Relaxed surfaces of NiAl2Tc2Cr4B6 (Cmmm)

Miller indices refer to the conventional cell with roughly a = 2.9 Å, b = 32.6 Å, c = 2.9 Å. A slab's termination, or an adsorbate's site, needn't be the most stable one. Unless it was free, the lattice is the bulk crystal's, which may come from another functional.

A (010) slab (4 Al, 12 B, 8 Cr, 2 Ni and 4 Tc atoms), relaxed in PBEsol:
30
Lattice="2.9326 0 0 0 5.8639 0 0 0 30.8747" pbc="T T F"
Ni 0 0 7.478
Al 1.466 1.505 8.55
Al 1.466 4.359 8.55
Tc 0 2.932 10.326
Tc 0 0 10.371
B 1.466 1.47 11.073
B 1.466 4.394 11.072
B 0 1.468 12.105
B 0 4.396 12.104
Cr 1.466 0 12.705
Cr 1.466 2.932 12.7
Cr 0 1.463 14.328
Cr 0 4.401 14.327
B 1.466 0 14.931
B 1.466 2.931 14.928
B 1.466 1.466 15.947
B 1.466 4.398 15.944
Cr 0 2.935 16.546
Cr 0 5.861 16.547
Cr 1.466 1.466 18.174
Cr 1.466 4.398 18.17
B 0 0.002 18.771
B 0 2.929 18.77
B 1.466 0.004 19.802
B 1.466 2.927 19.801
Tc 0 1.466 20.549
Tc 0 4.397 20.504
Al 1.466 0.039 22.325
Al 1.466 2.893 22.325
Ni 0 4.398 23.397

A (010) slab (2 Al, 6 B, 4 Cr, 1 Ni and 2 Tc atoms), relaxed in PBEsol with the first 7 atoms held:
15
Lattice="2.9326 0 0 0 2.9319 0 0 0 29.1464" pbc="T T F"
Tc 0 1.466 11.706
B 1.466 0 12.458
B 0 0 13.484
Cr 1.466 1.466 14.079
Cr 0 0 15.71
B 1.466 1.466 16.307
B 1.466 0 17.326
Al 1.466 0 7.224
Ni 0 1.466 8.531
Al 1.466 0 9.963
Cr 0 1.466 17.946
Cr 1.466 0 19.532
B 0 1.466 20.166
B 1.466 1.466 21.237
Tc 0 0 21.793

A (131) slab (12 Al, 36 B, 24 Cr, 6 Ni and 12 Tc atoms), relaxed in PBEsol:
90
Lattice="4.1468 0 0 1.0374 16.7264 0 0 0 26.0612" pbc="T T F"
B 3.146 12.282 7.268
Tc 1.007 12.997 7.48
B 4.12 8.299 7.615
Al 3.079 14.631 7.559
B 3.122 4.28 7.84
B 2.041 11.056 7.753
Cr 2.079 8.876 7.915
Cr 4.104 10.422 8.015
Ni 1.007 15.991 7.984
Al 2.04 0.696 8.051
Cr 1.032 4.864 8.147
B 1.034 7.036 8.142
B 2.042 3.006 8.284
Cr 3.109 6.413 8.343
Tc 4.108 2.368 8.503
B 1.052 11.825 9.231
Tc 3.102 12.545 9.468
B 2.043 7.777 9.606
Al 1.034 14.245 9.685
B 1.06 3.773 9.836
Cr 4.159 8.431 9.769
Cr 2.091 10.002 9.941
Cr 3.09 4.435 10.019
Ni 3.106 15.623 9.954
B 4.157 10.628 10.085
Al 4.139 0.246 10.164
Cr 1.014 5.993 10.238
B 3.094 6.612 10.414
Tc 2.066 1.895 10.535
B 4.135 2.605 10.624
B 3.11 11.407 11.318
Tc 1.034 12.14 11.457
B 4.132 7.411 11.62
Cr 2.053 8.027 11.729
Al 3.112 13.848 11.756
B 3.119 3.421 11.873
Cr 1.047 4.016 11.979
Cr 4.129 9.618 12.035
Ni 1.048 15.207 11.995
B 2.058 10.208 12.139
Cr 3.109 5.609 12.312
Al 3.115 16.544 12.256
B 1.037 6.219 12.425
Tc 4.143 1.499 12.569
B 2.073 2.219 12.695
B 1.033 11.038 13.366
Tc 3.11 11.758 13.493
B 2.07 7.037 13.637
Cr 4.145 7.647 13.749
Al 1.029 13.439 13.805
B 1.049 3.048 13.922
Cr 3.125 3.639 14.026
Cr 2.059 9.241 14.082
Ni 3.096 14.776 14.067
B 4.134 9.835 14.189
Cr 1.054 5.229 14.333
Al 1.032 16.135 14.305
B 3.122 5.845 14.441
Tc 2.073 1.117 14.605
B 4.143 1.85 14.743
B 3.118 10.652 15.437
Tc 1.04 11.361 15.527
B 4.159 6.644 15.647
Cr 2.093 7.263 15.824
Al 3.115 13.01 15.897
B 3.096 2.628 15.976
Cr 4.163 8.821 16.042
Cr 1.016 3.254 16.121
Ni 1.038 14.36 16.107
B 2.047 9.484 16.225
Cr 3.094 4.826 16.293
Al 3.11 15.738 16.376
B 1.064 5.48 16.456
Tc 4.151 0.712 16.593
B 2.055 1.432 16.831
Tc 3.146 10.888 17.558
Cr 4.145 6.844 17.718
B 1.065 10.251 17.777
B 2.073 6.22 17.919
Cr 2.074 8.393 17.914
Cr 3.15 2.835 18.046
Al 1.067 12.56 18.01
Cr 1.028 4.38 18.147
Ni 3.137 13.992 18.078
B 4.131 8.976 18.221
B 1.066 2.2 18.308
B 3.134 4.957 18.446
Al 1.066 15.352 18.503
Tc 2.1 0.259 18.581
B 4.107 0.975 18.794

A (111) slab (10 Al, 30 B, 20 Cr, 5 Ni and 10 Tc atoms), relaxed in PBEsol:
75
Lattice="4.1468 0 0 -1.0365 16.4674 0 0 0 24.1715" pbc="T T F"
B 1.037 4.796 7.216
Cr 3.107 5.44 7.463
B 3.092 7.583 7.457
Cr 1.035 6.908 7.605
B 3.133 12.547 7.732
B -0.035 3.596 7.803
Tc 1 13.295 7.832
Al 3.076 14.955 7.753
Al -0.033 1.317 7.912
Ni 1.006 16.369 8.01
Tc 2.043 3.037 8.157
B 0.004 8.65 8.309
B 2.034 11.379 8.384
Cr 2.083 9.159 8.638
Cr -0.045 10.825 8.691
B 3.143 4.599 9.305
Cr 1.031 5.306 9.367
Cr 3.118 6.834 9.49
B 1.007 7.538 9.524
B 1.051 12.367 9.717
Tc 3.097 13.126 9.857
Al 1.033 14.832 9.885
Ni 3.108 16.24 10.01
Al 2.069 1.142 10.07
Tc -0.003 2.838 10.229
B 2.062 3.546 10.23
B 2.067 8.453 10.587
Cr -0.021 9.078 10.6
Cr 2.087 10.688 10.681
B 0.007 11.3 10.712
B 1.045 4.518 11.378
Cr 3.111 5.129 11.399
Cr 1.022 6.734 11.498
B 3.1 7.364 11.563
B 3.112 12.251 11.842
Tc 1.033 12.984 11.878
Al 3.11 14.7 11.991
Ni 1.036 16.076 12.086
Al -0.003 0.984 12.18
Tc 2.074 2.7 12.293
B -0.004 3.433 12.329
B 0.008 8.32 12.608
Cr 2.085 8.95 12.673
Cr -0.003 10.555 12.772
B 2.063 11.167 12.793
B 3.1 4.385 13.459
Cr 1.02 4.996 13.49
Cr 3.128 6.606 13.571
B 1.041 7.231 13.585
B 1.046 12.138 13.941
Tc 3.111 12.846 13.943
Al 1.039 14.542 14.102
Ni 3.11 15.912 14.161
Al 2.075 0.852 14.287
Tc 0.011 2.558 14.315
B 2.057 3.318 14.454
B 2.101 8.146 14.648
Cr -0.01 8.85 14.681
Cr 2.077 10.378 14.805
B -0.035 11.085 14.867
Cr 3.153 4.859 15.48
Cr 1.024 6.525 15.533
B 1.073 4.305 15.787
B 3.104 7.034 15.862
Tc 1.064 12.647 16.014
Ni 1.065 15.783 16.162
Tc 2.108 2.389 16.34
Al 3.14 14.367 16.26
Al 0.032 0.729 16.419
B -0.026 3.138 16.44
B 3.143 12.088 16.369
Cr 2.073 8.776 16.567
B 0.015 8.101 16.714
Cr 0.001 10.245 16.709
B 2.071 10.888 16.956

A (101) slab (20 Al, 60 B, 40 Cr, 10 Ni and 20 Tc atoms), relaxed in PBEsol:
150
Lattice="4.1468 0 0 0 32.8694 0 0 0 23.7704" pbc="T T F"
Al 2.107 1.398 7.137
Al 2.107 31.472 7.137
B 0.002 11.546 7.192
B 0.002 21.323 7.192
Ni 0.027 0 7.313
Tc 0.038 3.029 7.331
B 2.049 3.789 7.273
B 2.091 8.748 7.28
B 2.091 24.121 7.28
B 2.049 29.08 7.273
Tc 0.038 29.84 7.331
Cr 2.077 10.889 7.402
Cr 2.077 21.98 7.402
Cr 0.002 9.414 7.464
Cr 0.002 23.455 7.464
B 1.072 12.721 7.832
B 1.072 20.148 7.832
B 3.149 4.906 7.997
B 3.149 27.963 7.997
B 1.032 7.635 8.071
Al 1.068 14.996 8.098
Al 1.068 17.873 8.098
B 1.032 25.234 8.071
Tc 3.14 13.243 8.231
Tc 3.14 19.627 8.231
Cr 1.081 5.441 8.333
Ni 3.139 16.435 8.277
Cr 1.081 27.428 8.333
Cr 3.099 7.106 8.37
Cr 3.099 25.764 8.37
Ni 2.072 0 9.343
Al 0.001 1.383 9.297
B 4.131 3.842 9.27
B 0.03 8.671 9.344
Cr 0.006 10.908 9.31
B 2.042 11.616 9.29
B 2.042 21.253 9.29
Cr 0.006 21.961 9.31
B 0.03 24.199 9.344
B 4.131 29.028 9.27
Al 0.001 31.486 9.297
Tc 2.085 3.079 9.366
Cr 2.065 9.375 9.352
Cr 2.065 23.495 9.352
Tc 2.085 29.79 9.366
Al 3.12 15.036 10.243
Al 3.12 17.834 10.243
B 1.028 4.848 10.323
Cr 3.096 5.461 10.327
Cr 1.057 7.071 10.333
B 3.124 12.617 10.27
Tc 1.042 13.324 10.308
Ni 1.045 16.435 10.264
Tc 1.042 19.545 10.308
B 3.124 20.252 10.27
Cr 1.057 25.798 10.333
Cr 3.096 27.409 10.327
B 1.028 28.021 10.323
B 3.117 7.696 10.355
B 3.117 25.173 10.355
Ni 4.141 0 11.416
Al 2.07 1.379 11.419
Tc 0.001 3.096 11.394
B 2.069 3.83 11.398
B 2.083 8.726 11.391
Cr 0.015 9.359 11.361
Cr 2.074 10.967 11.35
B 4.14 11.579 11.362
B 4.14 21.29 11.362
Cr 2.074 21.903 11.35
Cr 0.015 23.51 11.361
B 2.083 24.143 11.391
B 2.069 29.039 11.398
Tc 0.001 29.773 11.394
Al 2.07 31.49 11.419
B 3.119 4.855 12.409
Cr 1.038 5.468 12.42
Cr 3.097 7.076 12.409
B 1.029 7.709 12.38
B 1.043 12.605 12.372
Tc 3.111 13.339 12.376
Al 1.042 15.055 12.352
Ni 3.118 16.435 12.354
Al 1.042 17.814 12.352
Tc 3.111 19.531 12.376
B 1.043 20.265 12.372
B 1.029 25.161 12.38
Cr 3.097 25.794 12.409
Cr 1.038 27.401 12.42
B 3.119 28.014 12.409
B 4.142 8.739 13.416
Cr 2.055 9.363 13.438
Cr 0.017 10.974 13.443
B 2.084 11.586 13.447
B 2.084 21.283 13.447
Cr 0.017 21.895 13.443
Cr 2.055 23.506 13.438
B 4.142 24.131 13.416
Ni 2.067 0 13.506
Al 4.139 1.399 13.527
Tc 2.07 3.11 13.463
B 4.135 3.818 13.501
B 4.135 29.052 13.501
Tc 2.07 29.759 13.463
Al 4.139 31.47 13.527
Cr 1.047 7.06 14.419
B 3.082 7.764 14.426
Tc 1.027 13.355 14.405
Ni 1.041 16.435 14.427
Tc 1.027 19.514 14.405
B 3.082 25.105 14.426
Cr 1.047 25.81 14.419
B 1.07 4.819 14.48
Cr 3.107 5.527 14.46
B 3.128 12.593 14.5
Al 3.111 15.051 14.474
Al 3.111 17.818 14.474
B 3.128 20.276 14.5
Cr 3.107 27.343 14.46
B 1.07 28.051 14.48
Cr 0.013 9.329 15.4
Cr 2.032 10.993 15.438
Cr 2.032 21.876 15.438
Cr 0.013 23.54 15.4
Ni 4.12 0 15.494
Tc 4.119 3.192 15.54
Tc 4.119 29.677 15.54
Al 2.044 1.439 15.672
B 2.08 8.799 15.699
B 2.08 24.07 15.699
Al 2.044 31.431 15.672
B 4.11 11.528 15.773
B 4.11 21.341 15.773
B 2.04 3.714 15.939
B 2.04 29.156 15.939
Cr 3.111 7.02 16.306
Cr 3.111 25.849 16.306
Cr 1.035 5.546 16.368
Tc 3.074 13.406 16.439
Tc 3.074 19.464 16.439
Cr 1.035 27.324 16.368
B 1.021 7.687 16.491
B 1.063 12.646 16.497
Ni 3.086 16.435 16.457
B 1.063 20.224 16.497
B 1.021 25.183 16.491
B 3.11 4.888 16.578
Al 1.005 15.037 16.633
Al 1.005 17.832 16.633
B 3.11 27.981 16.578
